Relaxed structures from a DFT study of the Σ21 (4-21)[11-2] symmetric tilt grain boundary in fcc Rh

They can include metastable forms and reference structures, such as a clean host or a free molecule. Learned potentials proposed many of the starting structures, and made any amorphous part.

One form of the boundary (Rh58), relaxed in r2SCAN:
{"group": "P2_1/m", "cell": {"a": 4.655, "b": 24.666, "c": 7.11, "beta": 90.0}, "sites": [["Rh", "2e", 0.2027, 0.25, 0.67], ["Rh", "2e", 0.4104, 0.25, 0.3139], ["Rh", "2e", 0.4334, 0.75, 0.0416], ["Rh", "4f", 0.0779, 0.201, 0.0323], ["Rh", "4f", 0.08, 0.1066, 0.1843], ["Rh", "4f", 0.0827, 0.5934, 0.4661], ["Rh", "4f", 0.0857, 0.0069, 0.3233], ["Rh", "4f", 0.0901, 0.6961, 0.6072], ["Rh", "4f", 0.2392, 0.6774, 0.2584], ["Rh", "4f", 0.2499, 0.0248, 0.9639], ["Rh", "4f", 0.25, 0.5756, 0.1082], ["Rh", "4f", 0.2552, 0.1259, 0.8167], ["Rh", "4f", 0.4112, 0.148, 0.4686], ["Rh", "4f", 0.4161, 0.0435, 0.6058], ["Rh", "4f", 0.4179, 0.5576, 0.7454], ["Rh", "4f", 0.4201, 0.6564, 0.8863]]}

One form of the boundary (Rh58), relaxed in r2SCAN:
{"group": "P2_1", "cell": {"a": 4.655, "b": 24.5, "c": 7.11, "beta": 90.0}, "sites": [["Rh", "2a", 0.0017, 0.3212, 0.6173], ["Rh", "2a", 0.0071, 0.767, 0.7156], ["Rh", "2a", 0.0152, 0.67, 0.8673], ["Rh", "2a", 0.0194, 0.569, 0.0077], ["Rh", "2a", 0.0207, 0.4682, 0.1475], ["Rh", "2a", 0.0245, 0.3717, 0.2942], ["Rh", "2a", 0.1368, 0.2575, 0.9257], ["Rh", "2a", 0.1419, 0.1534, 0.7794], ["Rh", "2a", 0.1456, 0.0528, 0.6354], ["Rh", "2a", 0.1492, 0.9511, 0.49], ["Rh", "2a", 0.1839, 0.4837, 0.7954], ["Rh", "2a", 0.1858, 0.3782, 0.9363], ["Rh", "2a", 0.1879, 0.5844, 0.6534], ["Rh", "2a", 0.1905, 0.6854, 0.5082], ["Rh", "2a", 0.2945, 0.8248, 0.955], ["Rh", "2a", 0.3079, 0.2326, 0.5631], ["Rh", "2a", 0.3088, 0.9287, 0.1341], ["Rh", "2a", 0.3131, 0.1351, 0.4181], ["Rh", "2a", 0.3145, 0.0337, 0.2742], ["Rh", "2a", 0.3507, 0.7072, 0.1507], ["Rh", "2a", 0.3545, 0.5023, 0.4352], ["Rh", "2a", 0.3553, 0.4038, 0.5794], ["Rh", "2a", 0.3566, 0.6031, 0.2916], ["Rh", "2a", 0.478, 0.9178, 0.7785], ["Rh", "2a", 0.4793, 0.0178, 0.9222], ["Rh", "2a", 0.4817, 0.1202, 0.0624], ["Rh", "2a", 0.4838, 0.8132, 0.264], ["Rh", "2a", 0.4878, 0.8186, 0.6245], ["Rh", "2a", 0.4913, 0.2223, 0.2022]]}

One form of the boundary (Rh118), relaxed in r2SCAN:
118
Lattice="9.3096 0 0 0 7.1103 0 0 0 25.0188" pbc="T T T"
Rh 3.502 2.804 0.001
Rh 8.13 2.793 0.002
Rh 8.933 0.231 0.448
Rh 4.271 0.231 0.474
Rh 0.373 4.847 0.805
Rh 5.04 4.861 0.816
Rh 1.186 2.276 1.226
Rh 5.835 2.257 1.261
Rh 1.893 6.857 1.815
Rh 6.578 6.874 1.81
Rh 2.696 4.347 2.041
Rh 7.356 4.338 2.052
Rh 3.426 1.747 2.428
Rh 8.262 1.789 2.436
Rh 4.227 6.347 3.029
Rh 8.922 6.308 3.025
Rh 0.405 3.795 3.182
Rh 4.996 3.767 3.153
Rh 7.242 0.698 4.411
Rh 0.89 1.222 4.411
Rh 4.917 1.385 4.411
Rh 2.681 3.231 4.411
Rh 7.361 3.231 4.411
Rh 6.439 5.543 4.411
Rh 1.923 5.793 4.411
Rh 0.405 3.795 5.64
Rh 4.996 3.767 5.669
Rh 4.227 6.347 5.793
Rh 8.922 6.308 5.797
Rh 3.426 1.747 6.394
Rh 8.262 1.789 6.386
Rh 2.696 4.347 6.781
Rh 7.356 4.338 6.77
Rh 1.893 6.857 7.007
Rh 6.578 6.874 7.012
Rh 1.186 2.276 7.596
Rh 5.835 2.257 7.561
Rh 0.373 4.847 8.017
Rh 5.04 4.861 8.006
Rh 4.271 0.231 8.348
Rh 8.933 0.231 8.374
Rh 3.502 2.804 8.821
Rh 8.13 2.793 8.82
Rh 2.712 5.358 9.236
Rh 7.37 5.354 9.233
Rh 1.946 0.746 9.599
Rh 6.591 0.747 9.587
Rh 1.163 3.294 10.053
Rh 5.819 3.3 10.055
Rh 0.397 5.851 10.491
Rh 5.051 5.855 10.49
Rh 4.258 1.255 10.841
Rh 8.913 1.259 10.84
Rh 3.491 3.81 11.277
Rh 8.146 3.817 11.279
Rh 2.719 6.363 11.744
Rh 7.363 6.364 11.733
Rh 1.94 1.757 12.098
Rh 6.598 1.752 12.096
Rh 1.18 4.317 12.512
Rh 5.808 4.307 12.51
Rh 0.376 6.879 12.957
Rh 5.039 6.879 12.984
Rh 4.27 2.249 13.325
Rh 8.936 2.263 13.315
Rh 8.124 4.835 13.736
Rh 3.475 4.853 13.771
Rh 2.731 0.236 14.319
Rh 7.416 0.254 14.325
Rh 1.954 2.772 14.561
Rh 6.613 2.764 14.551
Rh 1.048 5.322 14.945
Rh 5.884 5.363 14.937
Rh 0.387 0.803 15.535
Rh 5.083 0.763 15.538
Rh 4.314 3.343 15.662
Rh 8.905 3.315 15.692
Rh 7.387 1.318 16.92
Rh 2.87 1.567 16.92
Rh 1.948 3.88 16.92
Rh 6.629 3.88 16.92
Rh 4.393 5.726 16.92
Rh 8.42 5.888 16.92
Rh 2.067 6.412 16.92
Rh 8.905 3.315 18.149
Rh 4.314 3.343 18.178
Rh 0.387 0.803 18.306
Rh 5.083 0.763 18.303
Rh 1.048 5.322 18.896
Rh 5.884 5.363 18.904
Rh 1.954 2.772 19.28
Rh 6.613 2.764 19.29
Rh 2.731 0.236 19.522
Rh 7.416 0.254 19.516
Rh 8.124 4.835 20.105
Rh 3.475 4.853 20.07
Rh 4.27 2.249 20.516
Rh 8.936 2.263 20.526
Rh 0.376 6.879 20.883
Rh 5.039 6.879 20.857
Rh 1.18 4.317 21.329
Rh 5.808 4.307 21.331
Rh 1.94 1.757 21.743
Rh 6.598 1.752 21.745
Rh 2.719 6.363 22.097
Rh 7.363 6.364 22.108
Rh 3.491 3.81 22.564
Rh 8.146 3.817 22.562
Rh 4.258 1.255 22.999
Rh 8.913 1.259 23.001
Rh 0.397 5.851 23.35
Rh 5.051 5.855 23.351
Rh 1.163 3.294 23.788
Rh 5.819 3.3 23.786
Rh 1.946 0.746 24.242
Rh 6.591 0.747 24.254
Rh 2.712 5.358 24.605
Rh 7.37 5.354 24.607

One form of the boundary (Rh58), relaxed in r2SCAN:
{"group": "P2_1/c", "cell": {"a": 4.655, "b": 24.617, "c": 8.498, "beta": 123.21}, "sites": [["Rh", "2a", 0, 0, 0], ["Rh", "4e", 0.0446, 0.0331, 0.7129], ["Rh", "4e", 0.099, 0.0676, 0.4279], ["Rh", "4e", 0.143, 0.1016, 0.1426], ["Rh", "4e", 0.1555, 0.7182, 0.852], ["Rh", "4e", 0.178, 0.133, 0.8553], ["Rh", "4e", 0.2421, 0.1678, 0.5711], ["Rh", "4e", 0.2684, 0.6892, 0.5743], ["Rh", "4e", 0.283, 0.6518, 0.2844], ["Rh", "4e", 0.2988, 0.201, 0.2888], ["Rh", "4e", 0.2992, 0.2289, 0.0032], ["Rh", "4e", 0.3264, 0.6175, 0], ["Rh", "4e", 0.3852, 0.5841, 0.7147], ["Rh", "4e", 0.4275, 0.55, 0.4296], ["Rh", "4e", 0.477, 0.5173, 0.1442]]}

The cleaved cell (Rh58, net moment 2.4 μB), relaxed in r2SCAN:
58
Lattice="4.6548 0 0 0 7.1103 0 0 0 37.6656" pbc="T T F"
Rh 2.644 6.832 7.043
Rh 1.891 2.229 7.418
Rh 1.171 4.766 7.77
Rh 0.337 0.234 8.094
Rh 4.239 2.783 8.478
Rh 3.49 5.279 8.909
Rh 2.707 0.717 9.387
Rh 1.928 3.267 9.78
Rh 1.147 5.811 10.186
Rh 0.371 1.252 10.617
Rh 4.243 3.793 10.995
Rh 3.472 6.334 11.439
Rh 2.696 1.754 11.836
Rh 1.912 4.281 12.224
Rh 1.139 6.82 12.667
Rh 0.374 2.247 13.088
Rh 4.242 4.773 13.462
Rh 3.464 0.218 13.915
Rh 2.694 2.766 14.348
Rh 1.926 5.268 14.72
Rh 1.139 0.738 15.167
Rh 0.367 3.275 15.576
Rh 4.266 5.758 15.924
Rh 3.444 1.273 16.392
Rh 2.722 3.745 16.943
Rh 1.946 6.273 17.154
Rh 1.065 1.826 17.663
Rh 0.404 4.301 18.133
Rh 4.281 6.856 18.248
Rh 2.02 0.312 19.44
Rh 3.705 2.368 19.52
Rh 2.739 4.889 19.456
Rh 4.31 6.914 20.657
Rh 0.424 4.347 20.792
Rh 1.141 1.866 21.244
Rh 1.97 6.336 21.755
Rh 2.745 3.817 21.997
Rh 3.485 1.344 22.508
Rh 4.296 5.842 22.982
Rh 0.396 3.35 23.319
Rh 1.179 0.807 23.747
Rh 1.965 5.328 24.196
Rh 2.731 2.824 24.572
Rh 3.506 0.289 25.007
Rh 4.277 4.85 25.445
Rh 0.412 2.328 25.829
Rh 1.184 6.906 26.217
Rh 1.953 4.369 26.68
Rh 2.737 1.829 27.046
Rh 3.514 6.388 27.47
Rh 4.296 3.843 27.89
Rh 0.417 1.293 28.28
Rh 1.204 5.86 28.755
Rh 1.951 3.361 29.187
Rh 2.704 0.813 29.569
Rh 3.537 5.348 29.892
Rh 4.257 2.803 30.252
Rh 0.357 0.299 30.622

The cleaved cell (Rh58, net moment 2.8 μB), relaxed in r2SCAN:
58
Lattice="4.6548 0 0 0 7.1103 0 0 0 37.6656" pbc="T T F"
Rh 1.934 3.412 6.84
Rh 1.182 5.936 7.243
Rh 0.466 1.353 7.594
Rh 4.284 3.927 7.89
Rh 3.534 6.487 8.326
Rh 2.787 1.867 8.729
Rh 1.994 4.405 9.166
Rh 1.226 6.969 9.626
Rh 0.444 2.398 10.011
Rh 4.313 4.932 10.395
Rh 3.537 0.391 10.836
Rh 2.766 2.924 11.26
Rh 1.994 5.416 11.624
Rh 1.208 0.887 12.067
Rh 0.427 3.418 12.479
Rh 4.329 5.904 12.841
Rh 3.519 1.414 13.311
Rh 2.769 3.897 13.817
Rh 2.001 6.421 14.069
Rh 1.182 1.939 14.58
Rh 0.446 4.421 15.031
Rh 4.345 6.99 15.168
Rh 3.729 2.417 16.25
Rh 2.041 0.366 16.387
Rh 2.758 4.931 16.359
Rh 4.282 6.879 17.58
Rh 0.411 4.329 17.694
Rh 1.062 1.861 18.148
Rh 1.952 6.306 18.665
Rh 2.725 3.782 18.882
Rh 3.446 1.311 19.426
Rh 4.279 5.798 19.897
Rh 0.373 3.31 20.238
Rh 1.143 0.771 20.663
Rh 1.935 5.297 21.105
Rh 2.704 2.788 21.486
Rh 3.471 0.247 21.906
Rh 4.248 4.81 22.355
Rh 0.38 2.283 22.726
Rh 1.147 6.847 23.145
Rh 1.924 4.311 23.582
Rh 2.702 1.773 23.982
Rh 3.477 6.342 24.412
Rh 4.256 3.797 24.818
Rh 0.376 1.273 25.237
Rh 1.149 5.848 25.639
Rh 1.921 3.312 26.072
Rh 2.704 0.77 26.448
Rh 3.479 5.338 26.901
Rh 4.249 2.806 27.281
Rh 0.38 0.246 27.688
Rh 1.182 4.801 28.177
Rh 1.903 2.315 28.557
Rh 2.711 6.827 28.971
Rh 3.527 4.294 29.326
Rh 4.211 1.785 29.731
Rh 0.356 6.387 30.071
Rh 1.857 1.237 30.825
